Relaxed surfaces of Zr5B8Cd2 (P-3m1)

Miller indices refer to the conventional cell with roughly a = 3.2 Å, c = 21.5 Å. A slab's termination, or an adsorbate's site, needn't be the most stable one. Unless it was free, the lattice is the bulk crystal's, which may come from another functional.

A (0001) slab (8 B, 2 Cd and 5 Zr atoms), relaxed in r2SCAN:
15
Lattice="3.178 0 0 -1.589 2.7522 0 0 0 34.163" pbc="T T F"
Cd 1.589 0.917 7.474
Zr 0 0 10.054
B 1.589 0.917 11.758
B 0 1.835 11.751
Zr 0 0 13.535
B 1.589 0.917 15.31
B 0 1.835 15.307
Zr 0 0 17.082
B 1.589 0.917 18.856
B 0 1.835 18.853
Zr 0 0 20.628
B 1.589 0.917 22.412
B 0 1.835 22.405
Zr 0 0 24.109
Cd 0 1.835 26.689

A (11-20) slab (56 B, 14 Cd and 35 Zr atoms), relaxed in r2SCAN:
105
Lattice="5.5044 0 0 0 21.6529 0 0 0 24.5339" pbc="T T F"
Zr 0 0 7.438
Zr 0.024 6.722 7.362
Zr 5.48 14.931 7.362
Zr 0.01 3.472 7.456
B 3.648 5.275 7.549
B 1.856 16.378 7.549
Zr 5.495 18.181 7.456
B 1.894 1.756 7.597
B 3.613 1.759 7.598
B 1.871 5.268 7.558
B 3.633 16.385 7.558
B 1.892 19.894 7.598
B 3.61 19.897 7.597
Cd 1.844 9.594 7.664
Cd 3.661 12.059 7.664
Cd 4.665 9.483 8.884
Cd 0.839 12.17 8.884
Zr 2.746 6.972 9.008
Zr 2.758 14.681 9.008
Zr 2.752 0 9.077
B 0.906 1.744 9.072
B 4.602 1.745 9.07
Zr 2.757 3.526 9.063
B 0.911 5.26 9.078
B 4.601 5.256 9.073
B 0.904 16.397 9.073
B 4.593 16.393 9.078
Zr 2.748 18.127 9.063
B 0.902 19.908 9.07
B 4.599 19.909 9.072
Zr 0.011 6.986 10.64
Zr 5.494 14.666 10.64
Zr 0 0 10.678
B 1.832 1.76 10.684
B 3.675 1.763 10.683
Zr 0.003 3.531 10.681
B 1.838 5.313 10.672
B 3.673 5.322 10.671
Cd 1.848 9.6 10.731
Cd 3.656 12.053 10.731
B 1.831 16.331 10.671
B 3.666 16.34 10.672
Zr 5.502 18.122 10.681
B 1.829 19.89 10.683
B 3.672 19.893 10.684
Zr 2.752 0 12.267
B 0.922 1.76 12.267
B 4.586 1.759 12.267
Zr 2.753 3.548 12.267
B 0.921 5.32 12.267
B 4.589 5.315 12.267
Zr 2.757 7.013 12.267
Cd 4.645 9.533 12.267
Cd 0.86 12.12 12.267
Zr 2.747 14.64 12.267
B 0.915 16.337 12.267
B 4.583 16.333 12.267
Zr 2.751 18.105 12.267
B 0.919 19.894 12.267
B 4.583 19.893 12.267
Cd 1.848 9.6 13.803
Cd 3.656 12.053 13.803
Zr 0 0 13.856
B 1.832 1.76 13.85
B 3.675 1.763 13.85
Zr 0.003 3.531 13.852
B 1.838 5.313 13.861
B 3.673 5.322 13.863
Zr 0.011 6.986 13.894
Zr 5.494 14.666 13.894
B 1.831 16.331 13.863
B 3.666 16.34 13.861
Zr 5.502 18.122 13.852
B 1.829 19.89 13.85
B 3.672 19.893 13.85
Zr 2.752 0 15.457
B 0.906 1.744 15.462
B 4.602 1.745 15.464
Zr 2.757 3.526 15.471
B 0.911 5.26 15.456
B 4.601 5.256 15.461
Zr 2.746 6.972 15.526
Zr 2.758 14.681 15.526
B 0.904 16.397 15.461
B 4.593 16.393 15.456
Zr 2.748 18.127 15.471
B 0.902 19.908 15.464
B 4.599 19.909 15.462
Cd 4.665 9.483 15.65
Cd 0.839 12.17 15.65
B 1.894 1.756 16.937
B 3.613 1.759 16.936
Cd 1.844 9.594 16.87
Cd 3.661 12.059 16.87
B 1.892 19.894 16.936
B 3.61 19.897 16.937
B 1.871 5.268 16.976
B 3.648 5.275 16.985
B 1.856 16.378 16.985
B 3.633 16.385 16.976
Zr 0 0 17.095
Zr 0.01 3.472 17.078
Zr 5.495 18.181 17.078
Zr 0.024 6.722 17.172
Zr 5.48 14.931 17.172

A (11-24) slab (56 B, 14 Cd and 35 Zr atoms), relaxed in r2SCAN with the first 45 atoms held:
105
Lattice="5.5044 0 0 0 22.5665 0 0 0 28.1076" pbc="T T F"
Zr 2.752 1.168 12.004
B 1.835 18.177 12.029
B 3.67 18.178 12.029
Zr 2.752 12.689 12.074
Cd 1.835 7.403 12.178
B 0.917 2.875 12.505
B 4.587 2.869 12.504
Zr 0 19.881 12.529
B 0.917 14.326 12.555
B 4.587 14.321 12.553
Cd 3.67 9.792 12.88
Zr 2.752 4.507 12.984
B 1.835 21.584 13.029
B 3.67 21.585 13.029
Zr 2.752 16.028 13.054
Zr 0 0.72 13.529
Zr 0 12.241 13.599
B 0.917 17.731 13.554
B 4.587 17.73 13.554
Cd 4.587 6.956 13.703
B 1.835 2.422 14.028
B 3.67 2.427 14.03
B 1.835 13.873 14.078
B 3.67 13.879 14.079
Zr 2.752 19.434 14.054
Cd 0.917 9.345 14.404
Zr 0 4.059 14.509
Zr 0 15.581 14.579
B 0.917 21.137 14.554
B 4.587 21.137 14.554
Zr 2.752 0.273 15.053
Zr 2.752 11.794 15.123
B 1.835 17.282 15.078
B 3.67 17.283 15.079
Cd 1.835 6.508 15.228
B 0.917 1.98 15.555
B 4.587 1.974 15.553
B 0.917 13.431 15.604
B 4.587 13.426 15.602
Zr 0 18.986 15.578
Cd 3.67 8.897 15.929
Zr 2.752 3.612 16.034
Zr 2.752 15.133 16.103
B 1.835 20.689 16.078
B 3.67 20.69 16.079
Zr 0.036 14.39 7.477
B 3.646 15.682 8.04
B 1.879 15.69 8.05
Cd 0.795 11.366 8.328
Zr 0.005 17.467 8.466
Zr 2.786 13.653 9.002
B 1.896 19.066 9.077
B 3.615 19.071 9.077
Zr 0.004 20.802 9.43
B 0.922 15.3 9.519
B 4.608 15.296 9.513
Cd 3.752 10.67 9.868
Zr 2.759 16.954 9.986
B 1.897 22.458 10.083
B 3.607 22.459 10.085
Zr 0.003 1.591 10.44
Zr 5.501 13.182 10.52
B 0.908 18.663 10.498
B 4.603 18.664 10.498
Cd 4.667 7.853 10.754
B 1.84 14.782 11.026
B 3.675 14.785 11.029
Zr 2.754 20.34 10.995
B 1.876 3.299 11.06
B 3.631 3.29 11.056
Zr 5.498 4.759 11.246
Cd 1.012 10.234 11.273
Zr 0.004 16.491 11.538
B 0.904 22.026 11.485
B 4.602 22.026 11.484
B 0.903 16.841 16.624
B 4.601 16.841 16.622
Zr 5.501 22.376 16.569
Cd 4.492 6.067 16.834
Zr 0.006 11.542 16.861
B 3.628 13.002 17.048
B 1.83 1.516 17.079
B 3.664 1.519 17.082
B 1.873 13.011 17.052
Zr 2.751 18.527 17.112
Cd 0.837 8.448 17.353
Zr 0.004 3.119 17.587
B 0.901 20.203 17.61
B 4.597 20.204 17.61
Zr 5.502 14.71 17.668
B 1.897 16.408 18.023
B 3.607 16.409 18.025
Zr 2.745 21.913 18.122
Cd 1.753 5.631 18.24
B 0.897 1.005 18.595
B 4.583 1.001 18.589
Zr 5.501 18.065 18.678
B 1.889 19.796 19.03
B 3.609 19.801 19.03
Zr 2.718 2.648 19.105
Zr 5.5 21.4 19.641
Cd 4.71 4.935 19.78
B 1.859 0.619 20.068
B 3.626 0.611 20.057
Zr 5.469 1.911 20.631

A (11-24) slab (56 B, 14 Cd and 35 Zr atoms), relaxed in r2SCAN:
105
Lattice="5.5044 0 0 0 22.5665 0 0 0 25.198" pbc="T T F"
Zr 0.019 3.286 7.508
Zr 0.006 15.13 7.613
B 0.78 20.389 7.766
B 4.72 20.391 7.768
B 1.878 4.876 7.921
B 3.672 4.873 7.917
Cd 4.505 9.462 8.001
Zr 2.757 22.125 8.038
Zr 0.014 6.404 8.096
B 3.616 16.447 8.158
B 1.845 16.46 8.159
Cd 0.7 12.017 8.464
Zr 5.491 18.211 8.518
B 0.897 1.251 8.593
B 4.632 1.251 8.591
Cd 1.731 9.093 8.895
Zr 2.769 2.86 8.967
B 1.86 19.958 9.001
B 3.638 19.958 9.001
Zr 2.732 14.432 9.132
B 0.928 4.558 9.422
B 4.624 4.551 9.422
B 0.894 16.077 9.641
B 4.571 16.071 9.635
Zr 0.005 21.713 9.571
Zr 2.779 6.218 9.71
Cd 3.487 11.526 9.946
B 1.849 0.775 10.049
B 3.677 0.776 10.048
Zr 2.739 17.778 10.046
Zr 0.018 2.486 10.55
B 0.905 19.507 10.563
B 4.588 19.506 10.563
Zr 5.457 14 10.685
Cd 4.54 8.637 10.807
B 1.866 4.192 10.966
B 3.691 4.2 10.967
B 1.812 15.603 11.147
B 3.642 15.61 11.15
Zr 2.754 21.22 11.066
Zr 0.042 5.817 11.362
Cd 0.797 11.108 11.465
B 0.934 0.347 11.6
B 4.59 0.346 11.6
Zr 5.488 17.351 11.607
Zr 2.769 2.071 12.069
Cd 1.858 8.295 12.102
B 1.83 19.064 12.077
B 3.66 19.066 12.078
Zr 2.713 13.549 12.275
B 0.947 3.801 12.519
B 4.612 3.798 12.519
Zr 0 20.776 12.599
B 0.892 15.188 12.679
B 4.558 15.185 12.679
Zr 2.792 5.437 12.923
Cd 3.646 10.691 13.096
Zr 2.735 16.915 13.129
B 1.845 22.486 13.12
B 3.675 22.488 13.121
Zr 0.016 1.635 13.591
B 0.915 18.64 13.598
B 4.571 18.639 13.598
Cd 4.707 7.878 13.733
Zr 5.462 13.169 13.836
B 1.862 3.376 14.048
B 3.693 3.383 14.051
Zr 2.75 20.333 14.132
B 1.813 14.786 14.23
B 3.639 14.794 14.232
Cd 0.964 10.349 14.391
Zr 0.048 4.986 14.513
Zr 5.486 16.5 14.648
B 0.916 22.046 14.635
B 4.599 22.046 14.635
B 1.827 18.21 15.15
B 3.655 18.212 15.149
Zr 2.765 1.208 15.152
Cd 2.018 7.46 15.252
Zr 2.726 12.768 15.488
B 0.934 2.915 15.563
B 4.61 2.909 15.557
Zr 5.499 19.84 15.627
B 0.881 14.435 15.776
B 4.576 14.428 15.776
Zr 2.773 4.554 16.066
Zr 2.735 16.126 16.231
B 1.867 21.595 16.197
B 3.645 21.594 16.197
Cd 3.774 9.893 16.303
B 0.872 17.735 16.606
B 4.608 17.735 16.605
Zr 0.013 0.775 16.68
Cd 4.804 6.969 16.734
B 1.888 2.54 17.04
B 3.659 2.526 17.039
Zr 5.49 12.582 17.102
Cd 0.999 9.524 17.197
Zr 2.747 19.427 17.16
B 1.833 14.113 17.281
B 3.627 14.11 17.277
B 0.784 21.161 17.43
B 4.724 21.164 17.432
Zr 5.498 3.856 17.585
Zr 5.486 15.701 17.69

A (11-23) slab (56 B, 14 Cd and 35 Zr atoms), relaxed in r2SCAN with the first 43 atoms held:
105
Lattice="5.5044 0 0 2.7522 22.1714 0 0 0 27.3336" pbc="T T F"
Cd 6.422 10.764 11.607
B 1.835 3.832 11.708
B 3.67 3.837 11.709
B 3.67 18.73 11.733
B 7.339 18.729 11.733
Zr 5.504 5.498 12.074
Zr 5.504 20.463 12.115
Zr 2.752 13.257 12.155
B 0.917 0.026 12.497
B 4.587 0.025 12.497
B 4.587 14.918 12.521
B 6.422 14.923 12.522
Cd 1.835 7.991 12.623
Zr 2.752 1.758 12.878
Zr 2.752 16.655 12.904
Cd 3.67 10.423 13.159
B 0.917 3.496 13.261
B 4.587 3.49 13.259
B 4.587 18.387 13.285
B 6.422 18.388 13.285
Zr 2.752 5.157 13.626
Zr 5.504 12.915 13.707
Zr 2.752 20.122 13.667
B 4.587 21.855 14.048
B 6.422 21.856 14.049
B 1.835 14.576 14.073
B 3.67 14.582 14.074
Cd 4.587 7.649 14.175
Zr 5.504 1.416 14.43
Zr 5.504 16.314 14.456
Cd 6.422 10.081 14.71
B 1.835 3.148 14.811
B 3.67 3.154 14.812
B 3.67 18.046 14.837
B 7.339 18.046 14.837
Zr 5.504 4.815 15.178
Zr 5.504 19.78 15.219
Zr 2.752 12.573 15.259
B 4.587 14.234 15.625
B 6.422 14.24 15.626
B 3.67 21.514 15.6
B 7.339 21.513 15.6
Cd 1.835 7.308 15.727
Zr 5.543 14.604 7.474
B 3.65 15.963 7.925
B 7.377 15.972 7.925
Zr 5.507 17.769 8.224
Cd 6.521 11.517 8.611
B 3.614 19.417 8.728
B 7.4 19.413 8.727
Zr 2.778 14.018 9.027
Zr 5.505 21.168 8.957
B 4.606 15.679 9.421
B 6.424 15.686 9.426
B 0.857 0.696 9.495
B 4.649 0.695 9.493
Zr 2.753 2.423 9.734
Cd 1.988 8.765 9.651
Zr 2.759 17.365 9.774
Cd 3.78 11.139 9.892
B 0.881 4.16 10.231
B 4.625 4.167 10.234
B 4.602 19.108 10.17
B 6.411 19.108 10.17
Zr 2.74 5.64 10.331
Zr 5.505 13.645 10.569
Zr 2.754 20.818 10.55
Cd 4.681 8.274 10.758
B 1.85 0.361 10.922
B 3.656 0.361 10.922
B 3.675 15.276 10.97
B 7.345 15.275 10.969
Zr 5.504 2.114 11.304
Zr 5.507 17.013 11.359
Zr 2.75 1.058 15.975
Zr 2.753 15.958 16.03
B 0.912 2.797 16.365
B 4.582 2.795 16.364
B 4.601 17.711 16.411
B 6.407 17.71 16.411
Cd 3.576 9.798 16.576
Zr 2.752 4.426 16.765
Zr 2.751 19.426 16.783
Zr 5.516 12.432 17.002
B 1.872 13.912 17.102
B 3.632 13.905 17.099
B 4.597 21.135 17.163
B 6.406 21.135 17.163
Cd 4.476 6.933 17.442
Zr 5.497 0.706 17.56
Zr 5.504 15.648 17.6
Cd 6.269 9.307 17.683
B 3.607 17.377 17.841
B 7.4 17.376 17.839
B 1.832 2.385 17.908
B 3.651 2.393 17.913
Zr 5.478 4.053 18.306
Zr 5.504 19.075 18.376
B 3.609 20.83 18.607
B 7.395 20.826 18.606
Cd 1.735 6.555 18.722
Zr 2.749 0.303 19.11
B 0.879 2.099 19.409
B 4.607 2.109 19.409
Zr 2.714 3.468 19.859

A (01-14) slab (40 B, 10 Cd and 25 Zr atoms), relaxed in r2SCAN with the first 30 atoms held:
75
Lattice="3.178 0 0 0 24.2908 0 0 0 27.365" pbc="T T F"
Zr 1.589 14.283 11.517
Zr 1.589 1.916 11.629
B 0 3.913 11.643
B 0 16.215 11.563
B 0 24.21 11.615
Cd 0 11.592 11.855
Cd 1.589 8.957 12.166
B 1.589 16.636 12.379
Zr 0 18.632 12.393
B 1.589 20.629 12.407
B 1.589 4.334 12.458
Zr 0 6.266 12.505
B 0 21.045 13.224
Zr 1.589 23.043 13.237
B 0 0.751 13.251
Zr 0 15.53 13.97
B 1.589 17.462 14.017
B 1.589 1.167 14.068
Zr 0 3.164 14.082
B 1.589 5.16 14.096
Cd 1.589 12.839 14.309
Cd 0 10.204 14.619
B 0 17.883 14.832
Zr 1.589 19.88 14.846
B 0 5.581 14.911
B 0 21.876 14.86
Zr 1.589 7.513 14.958
Zr 0 0 15.691
B 1.589 1.998 15.704
B 1.589 22.293 15.677
B 1.589 18.382 7.768
B 0 18.598 8.205
Zr 1.589 20.708 8.323
B 0 22.52 8.505
Zr 0 13.174 8.957
B 1.589 22.992 9.138
Zr 0 0.685 9.172
B 1.589 14.87 9.237
B 1.589 2.581 9.307
Cd 1.589 10.412 9.309
Cd 0 7.729 9.683
B 0 3.052 9.948
B 0 15.356 9.922
Zr 1.589 17.352 9.905
B 0 19.413 9.917
Zr 1.589 4.938 10.048
B 1.589 19.817 10.734
Zr 0 21.806 10.823
B 1.589 23.818 10.789
B 0 2.423 16.518
Zr 1.589 4.412 16.494
Zr 1.589 16.806 16.464
B 0 18.731 16.488
B 0 6.398 16.572
Cd 0 14.072 16.79
Cd 1.589 11.479 17.221
B 1.589 19.164 17.29
Zr 0 21.174 17.252
B 1.589 23.142 17.33
B 1.589 6.82 17.381
Zr 0 8.776 17.387
Zr 1.589 1.295 18.125
B 0 23.56 18.113
B 0 3.276 18.2
B 1.589 3.754 18.847
Zr 0 18.142 18.884
Zr 0 5.634 18.992
B 1.589 7.653 19.013
B 1.589 20.042 18.982
Cd 1.589 15.342 19.285
B 0 20.518 19.599
B 0 8.162 19.67
Cd 0 12.656 19.721
Zr 1.589 22.357 19.678
Zr 1.589 9.846 19.989

A (11-22) slab (56 B, 14 Cd and 35 Zr atoms), relaxed in r2SCAN:
105
Lattice="5.5044 0 0 0 21.8848 0 0 0 26.4743" pbc="T T F"
Zr 5.481 14.569 7.688
B 1.826 15.949 8.023
B 3.595 15.938 8.026
Zr 5.476 17.761 8.12
B 1.876 19.444 8.421
B 3.597 19.441 8.423
Zr 5.502 21.202 8.437
Cd 4.219 8.937 8.714
B 1.907 1.058 8.768
B 3.62 1.053 8.771
Zr 0.021 2.778 8.79
Cd 0.5 11.635 8.941
Zr 0.027 6.01 8.956
B 3.671 4.548 9.058
B 1.903 4.557 9.054
Zr 2.705 14.108 9.32
B 0.87 15.822 9.545
B 4.555 15.815 9.541
Cd 1.472 8.84 9.641
Zr 2.725 17.534 9.706
B 0.89 19.309 9.895
B 4.586 19.309 9.895
Zr 2.75 21.044 10.069
B 0.915 0.902 10.231
B 4.611 0.902 10.231
Zr 2.776 2.68 10.398
Cd 3.377 11.349 10.486
B 0.944 4.418 10.567
B 4.631 4.415 10.571
Zr 2.793 6.141 10.648
Zr 5.435 13.935 10.905
B 1.793 15.581 11.126
B 3.624 15.587 11.128
Zr 5.476 17.365 11.317
B 1.817 19.128 11.494
B 3.66 19.13 11.494
Cd 4.481 8.718 11.579
Zr 5.503 20.888 11.659
B 1.843 0.761 11.836
B 3.686 0.763 11.836
Zr 0.026 2.532 12.005
Cd 0.747 11.226 12.011
B 1.876 4.316 12.165
B 3.707 4.323 12.166
Zr 0.057 5.979 12.303
Zr 2.692 13.722 12.552
B 0.875 15.417 12.714
B 4.544 15.414 12.716
Cd 1.836 8.534 12.781
Zr 2.725 17.184 12.891
B 0.908 18.974 13.067
B 4.57 18.973 13.067
Zr 2.752 20.731 13.237
B 0.934 0.604 13.407
B 4.597 0.603 13.408
Zr 2.78 2.393 13.583
Cd 3.669 11.044 13.694
B 0.961 4.164 13.758
B 4.629 4.16 13.76
Zr 2.812 5.855 13.923
Zr 5.448 13.598 14.172
B 1.797 15.255 14.308
B 3.628 15.262 14.309
Cd 4.757 8.351 14.463
Zr 5.479 17.045 14.469
B 1.818 18.814 14.639
B 3.662 18.816 14.638
Zr 0.001 20.574 14.816
Cd 1.023 10.859 14.896
B 1.844 0.447 14.98
B 3.688 0.45 14.981
Zr 0.028 2.212 15.157
B 1.88 3.99 15.346
B 3.711 3.997 15.348
Zr 0.069 5.643 15.569
Zr 2.711 13.436 15.826
B 0.873 15.162 15.904
B 4.561 15.16 15.908
Cd 2.127 8.228 15.988
Zr 2.729 16.897 16.076
B 0.893 18.676 16.243
B 4.589 18.676 16.244
Zr 2.754 20.418 16.406
B 0.919 0.268 16.579
B 4.614 0.268 16.58
Zr 2.779 2.043 16.769
Cd 4.033 10.738 16.833
B 0.95 3.762 16.933
B 4.635 3.755 16.929
Zr 2.8 5.469 17.155
B 1.833 15.03 17.417
B 3.601 15.02 17.42
Cd 5.004 7.943 17.534
Zr 5.478 13.567 17.519
Zr 5.483 16.8 17.685
B 1.884 18.525 17.704
B 3.598 18.519 17.706
Cd 1.285 10.64 17.76
Zr 0.002 20.26 18.037
B 1.907 0.136 18.051
B 3.629 0.134 18.053
Zr 0.028 1.817 18.354
B 1.91 3.64 18.448
B 3.679 3.629 18.451
Zr 0.023 5.008 18.787

A (11-22) slab (56 B, 14 Cd and 35 Zr atoms), relaxed in r2SCAN with the first 41 atoms held:
105
Lattice="5.5044 0 0 0 21.8848 0 0 0 27.2156" pbc="T T F"
Zr 0 6.032 11.484
Zr 2.752 17.22 11.52
B 0.917 18.975 11.778
B 4.587 18.974 11.778
Cd 1.835 8.557 11.855
Zr 2.752 20.731 12.036
Cd 3.67 11.02 12.216
B 0.917 0.603 12.293
B 4.587 0.602 12.293
Zr 2.752 2.358 12.551
Zr 0 13.546 12.587
B 0.917 4.118 12.809
B 4.587 4.113 12.809
B 1.835 15.228 12.834
B 3.67 15.234 12.835
Zr 2.752 5.801 13.056
Zr 0 16.989 13.092
B 1.835 18.744 13.35
Cd 4.587 8.326 13.427
B 3.67 18.744 13.35
Zr 0 20.5 13.608
Cd 0.917 10.79 13.789
B 1.835 0.372 13.866
B 3.67 0.372 13.866
Zr 0 2.127 14.123
Zr 2.752 13.315 14.159
B 1.835 3.882 14.381
B 3.67 3.888 14.382
B 0.917 15.003 14.407
B 4.587 14.998 14.406
Zr 0 5.57 14.629
Zr 2.752 16.758 14.665
B 0.917 18.514 14.922
B 4.587 18.513 14.922
Cd 1.835 8.095 14.999
Zr 2.752 20.27 15.18
B 0.917 0.142 15.438
B 4.587 0.141 15.438
Cd 3.67 10.559 15.361
Zr 2.752 1.896 15.695
Zr 0 13.084 15.731
Cd 1.194 11.783 7.816
Zr 2.759 14.546 7.788
B 0.89 15.954 8.18
B 4.625 15.954 8.176
Zr 2.751 17.764 8.339
B 0.861 19.44 8.734
B 4.648 19.437 8.733
Zr 2.753 21.209 8.837
Cd 3.855 11.49 9.107
B 0.858 1.055 9.25
B 4.648 1.051 9.249
Zr 2.759 2.786 9.367
Zr 0.02 14.066 9.402
B 0.887 4.571 9.739
B 4.627 4.565 9.748
B 1.851 15.754 9.683
B 3.669 15.759 9.683
Zr 2.776 6.031 9.77
Zr 0.003 17.472 9.923
Cd 4.525 8.756 10.237
B 1.85 19.237 10.192
B 3.657 19.236 10.191
Zr 0.001 20.971 10.45
B 1.85 0.821 10.699
B 3.657 0.821 10.701
Cd 0.997 11.193 10.742
Zr 0.002 2.595 10.956
Zr 2.755 13.812 10.985
B 1.845 4.315 11.23
B 3.661 4.319 11.238
B 0.922 15.469 11.258
B 4.59 15.465 11.256
B 4.582 3.647 15.957
B 0.914 3.651 15.96
B 1.843 14.797 15.978
B 3.659 14.801 15.985
Zr 2.749 5.304 16.231
Zr 5.502 16.521 16.26
Cd 4.507 7.923 16.474
B 1.848 18.295 16.515
B 3.655 18.295 16.516
Zr 5.504 20.03 16.766
Cd 0.98 10.36 16.979
B 1.847 21.765 17.025
B 3.655 21.764 17.024
Zr 5.501 1.644 17.293
Zr 2.729 13.085 17.446
B 1.836 3.357 17.533
B 3.653 3.362 17.532
B 4.618 14.545 17.476
B 0.877 14.551 17.468
Zr 5.485 5.05 17.814
Zr 2.745 16.33 17.848
B 0.857 18.064 17.967
B 4.646 18.061 17.966
Cd 1.649 7.626 18.109
Zr 2.751 19.792 18.378
B 0.857 21.564 18.482
B 4.643 21.561 18.482
Zr 2.754 1.352 18.877
B 0.879 3.162 19.039
B 4.614 3.162 19.036
Zr 2.745 4.57 19.427
Cd 4.31 7.333 19.399

A (11-21) slab (56 B, 14 Cd and 35 Zr atoms), relaxed in r2SCAN with the first 41 atoms held:
105
Lattice="5.5044 0 0 2.7522 21.7111 0 0 0 25.9108" pbc="T T F"
B 4.587 15.932 10.981
B 6.422 15.938 10.981
Zr 2.752 17.706 11.111
B 4.587 19.475 11.241
B 6.422 19.476 11.241
Zr 2.752 21.246 11.371
B 1.835 1.305 11.501
B 3.67 1.306 11.501
Zr 5.504 3.074 11.63
B 1.835 4.843 11.76
B 3.67 4.849 11.761
Zr 5.504 6.545 11.885
Cd 1.835 9.091 12.072
Cd 3.67 11.574 12.254
Zr 5.504 14.119 12.441
B 3.67 15.821 12.566
B 7.339 15.815 12.565
Zr 5.504 17.59 12.696
B 3.67 19.359 12.826
B 7.339 19.359 12.825
Zr 5.504 21.13 12.955
B 0.917 1.189 13.085
B 4.587 1.189 13.085
Zr 2.752 2.958 13.215
B 0.917 4.733 13.345
B 4.587 4.727 13.345
Zr 2.752 6.429 13.47
Cd 4.587 8.974 13.657
Cd 6.422 11.458 13.839
Zr 2.752 14.003 14.026
B 4.587 15.699 14.15
B 6.422 15.705 14.151
Zr 2.752 17.474 14.28
B 4.587 19.242 14.41
B 6.422 19.243 14.41
Zr 2.752 21.013 14.54
B 1.835 1.072 14.67
B 3.67 1.073 14.67
Zr 5.504 2.842 14.8
B 1.835 4.611 14.93
B 3.67 4.616 14.93
Zr 2.736 14.766 7.585
Cd 6.553 11.905 7.81
B 4.612 16.203 7.865
B 6.385 16.207 7.869
Zr 2.747 18.012 7.901
Zr 2.753 21.485 8.144
B 4.646 19.715 8.17
B 6.362 19.717 8.17
B 1.896 1.519 8.43
B 3.61 1.521 8.431
Zr 5.511 3.251 8.418
B 3.648 5.037 8.644
Zr 5.53 6.493 8.552
B 1.873 5.031 8.653
Cd 1.926 9.293 8.89
Cd 3.763 11.829 8.967
Zr 5.513 14.415 9.209
B 3.659 16.114 9.384
B 7.348 16.111 9.388
Zr 5.502 17.84 9.502
B 3.655 19.618 9.639
B 7.353 19.619 9.639
Zr 5.505 21.365 9.775
B 0.904 1.4 9.896
B 4.602 1.401 9.895
Zr 2.755 3.184 10.022
B 0.908 4.921 10.169
B 4.601 4.916 10.162
Zr 2.75 6.623 10.227
Cd 4.695 9.148 10.174
Cd 6.409 11.678 10.804
Zr 2.749 14.259 10.812
Zr 5.508 6.29 15.099
Cd 1.848 8.87 15.107
Cd 3.561 11.401 15.737
Zr 5.507 13.925 15.684
B 3.655 15.632 15.748
B 7.349 15.628 15.741
Zr 5.501 17.364 15.889
B 3.655 19.147 16.016
B 7.352 19.148 16.015
Zr 5.504 20.895 16.136
B 0.904 0.929 16.272
B 4.601 0.93 16.272
Zr 2.754 2.708 16.409
B 0.908 4.437 16.523
B 4.597 4.434 16.527
Zr 2.743 6.133 16.701
Cd 4.494 8.719 16.943
Cd 6.33 11.255 17.021
B 4.608 15.511 17.267
B 6.383 15.517 17.258
Zr 2.726 14.055 17.358
Zr 2.746 17.297 17.493
B 4.647 19.027 17.48
B 6.361 19.029 17.481
B 1.894 0.831 17.741
B 3.611 0.833 17.74
Zr 2.751 20.774 17.767
Zr 5.509 2.536 18.009
B 1.872 4.341 18.042
B 3.644 4.345 18.046
Cd 1.704 8.643 18.1
Zr 5.521 5.782 18.326
